Relaxed point defects in AlTe3Be3As (P3m1)

Each is one defect in a periodic cell, named by the atoms that it adds and removes. Nearby atoms may have rearranged, and its site needn't be the most stable one. Unless it was free, the lattice is the bulk crystal's, which may come from another functional.

One interstitial H atom (Al7As7Be21HTe21, charge +1), loosely relaxed in r2SCAN+rVV10:
57
Lattice="-7.9638 -6.8969 0 -9.9548 3.4484 0 0 0 -13.1389" pbc="T T T"
Al -7.97 -4.767 -13.093
Al -10.069 -1.127 -13.134
Te -11.938 -4.632 -10.494
Te -13.936 -1.191 -10.493
Te -9.964 -1.176 -10.465
Te -5.954 -1.184 -10.474
Te -1.987 -1.189 -10.501
Te -7.955 2.259 -10.495
Te -7.96 -4.66 -10.44
Be -11.95 -2.333 -9.653
Be -7.956 -2.329 -9.67
Be -3.961 -2.338 -9.657
Be -9.948 1.137 -9.655
Be -5.961 1.13 -9.66
Be -9.965 -5.792 -9.648
Be -15.905 -2.343 -9.646
Te -9.964 -5.782 -7.227
Te -15.913 -2.334 -7.225
Te -11.95 -2.332 -7.229
Te -7.961 -2.325 -7.24
Te -3.97 -2.33 -7.232
Te -9.952 1.131 -7.231
Te -5.97 1.129 -7.235
Be -7.963 -4.651 -6.436
Be -11.947 -4.635 -6.392
Be -13.934 -1.186 -6.394
Be -9.967 -1.177 -6.429
Be -5.957 -1.178 -6.43
Be -1.989 -1.188 -6.391
Be -7.961 2.259 -6.392
Te -7.956 -4.67 -3.995
Te -11.939 -4.63 -3.961
Te -13.926 -1.182 -3.965
Te -9.985 -1.154 -3.986
Te -5.919 -1.154 -3.986
Te -1.981 -1.179 -3.961
Te -7.954 2.274 -3.961
Be -7.947 -2.309 -3.589
Be -9.961 -5.774 -3.096
Be -15.902 -2.324 -3.095
Be -11.949 -2.338 -3.097
Be -3.952 -2.341 -3.098
Be -9.937 1.148 -3.096
Be -5.967 1.148 -3.096
H -8.023 -2.565 -1.954
As -9.967 -5.779 -0.838
As -15.927 -2.336 -0.836
As -11.965 -2.337 -0.841
As -3.967 -2.349 -0.844
As -9.949 1.133 -0.84
As -5.971 1.132 -0.841
As -7.973 -2.342 -0.419
Al -1.993 -1.187 -0.054
Al -11.946 -4.633 -0.038
Al -13.948 -1.195 -0.038
Al -5.867 -1.133 -0.011
Al -7.96 2.257 -0.04

One interstitial H atom (Al7As7Be21HTe21, charge -1), loosely relaxed in r2SCAN+rVV10:
57
Lattice="-7.9638 -6.8969 0 -9.9548 3.4484 0 0 0 -13.1389" pbc="T T T"
Al -11.99 -4.595 -13.119
Al -9.973 -1.19 -13.117
Te -2.124 -1.192 -10.597
Te -11.939 -4.594 -10.491
Te -7.886 -4.596 -10.519
Te -6.018 -1.153 -10.48
Te -13.872 -1.124 -10.509
Te -9.947 -1.126 -10.487
Te -7.934 2.337 -10.524
Be -15.821 -2.255 -9.719
Be -11.898 -2.316 -9.715
Be -8.026 -2.305 -9.692
Be -4.036 -2.295 -9.655
Be -5.952 1.183 -9.697
Be -9.208 -6.244 -9.363
Be -10.028 2.037 -9.373
H -0.125 -0.074 -8.867
Te -15.914 -2.296 -7.246
Te -11.964 -2.301 -7.247
Te -7.976 -2.318 -7.239
Te -3.991 -2.284 -7.22
Te -6.007 1.144 -7.244
Te -9.973 -5.754 -7.145
Te -9.979 1.139 -7.15
Be -11.991 -4.6 -6.406
Be -7.962 -4.62 -6.373
Be -13.945 -1.155 -6.396
Be -9.97 -1.194 -6.402
Be -5.998 -1.161 -6.396
Be -7.982 2.296 -6.37
Be -2 -1.156 -6.314
Te -11.957 -4.599 -3.968
Te -13.938 -1.157 -3.964
Te -9.967 -1.167 -3.965
Te -5.99 -1.151 -3.962
Te -7.959 -4.603 -3.946
Te -2.008 -1.157 -3.905
Te -7.966 2.295 -3.942
Be -9.963 -5.73 -3.078
Be -15.922 -2.296 -3.085
Be -11.951 -2.301 -3.081
Be -7.972 -2.297 -3.083
Be -4.007 -2.305 -3.086
Be -9.956 1.135 -3.08
Be -5.973 1.152 -3.083
As -9.99 -5.728 -0.829
As -15.941 -2.308 -0.835
As -11.959 -2.306 -0.831
As -7.983 -2.303 -0.832
As -4.016 -2.305 -0.838
As -9.969 1.116 -0.83
As -5.988 1.143 -0.83
Al -7.981 -4.614 -0.06
Al -13.946 -1.162 -0.053
Al -2.005 -1.153 -0.119
Al -7.99 2.279 -0.063
Al -6.001 -1.16 -0.038

One interstitial H atom (Al7As7Be21HTe21, atomic moments summing to 0.5 μB), loosely relaxed in r2SCAN+rVV10:
57
Lattice="-7.9638 -6.8969 0 -9.9548 3.4484 0 0 0 -13.1389" pbc="T T T"
Al -13.684 -0.995 -13.021
Te -11.946 -4.584 -10.464
Te -7.945 -4.593 -10.492
Te -9.937 -1.155 -10.478
Te -5.952 -1.153 -10.462
Te -1.977 -1.135 -10.477
Te -7.955 2.308 -10.491
Te -13.86 -1.114 -10.37
Be -15.896 -2.278 -9.659
Be -9.94 -5.731 -9.647
Be -11.899 -2.29 -9.582
Be -7.947 -2.289 -9.645
Be -3.949 -2.263 -9.59
Be -9.944 1.16 -9.649
Be -5.965 1.157 -9.644
Te -9.964 -5.742 -7.218
Te -15.928 -2.293 -7.219
Te -11.94 -2.301 -7.163
Te -7.962 -2.287 -7.217
Te -3.981 -2.282 -7.17
Te -9.968 1.146 -7.219
Te -5.978 1.151 -7.215
Be -11.956 -4.613 -6.359
Be -7.979 -4.595 -6.399
Be -9.951 -1.157 -6.359
Be -5.98 -1.151 -6.357
Be -1.988 -1.146 -6.358
Be -7.976 2.28 -6.398
Be -13.945 -1.155 -6.343
Te -8.006 -4.593 -3.984
Te -7.978 2.259 -3.981
Te -11.968 -4.61 -3.935
Te -13.965 -1.17 -3.904
Te -9.962 -1.165 -3.936
Te -5.974 -1.163 -3.931
Te -1.987 -1.151 -3.933
Be -15.996 -2.333 -3.165
Be -9.975 -5.742 -3.071
Be -11.955 -2.306 -3.079
Be -7.964 -2.307 -3.081
Be -3.974 -2.3 -3.08
Be -9.962 1.137 -3.075
Be -5.991 1.143 -3.077
As -16.395 -2.566 -1.016
As -10.079 -5.729 -0.812
As -11.944 -2.344 -0.822
As -7.947 -2.33 -0.823
As -3.979 -2.25 -0.824
As -10.038 1.054 -0.818
As -6.049 1.121 -0.817
H -15.055 -1.781 -0.053
Al -12.059 -4.62 -0.012
Al -8.102 -4.612 -0.041
Al -9.954 -1.234 -0.042
Al -5.985 -1.174 -0.017
Al -1.997 -1.125 -0.043
Al -8.071 2.176 -0.042
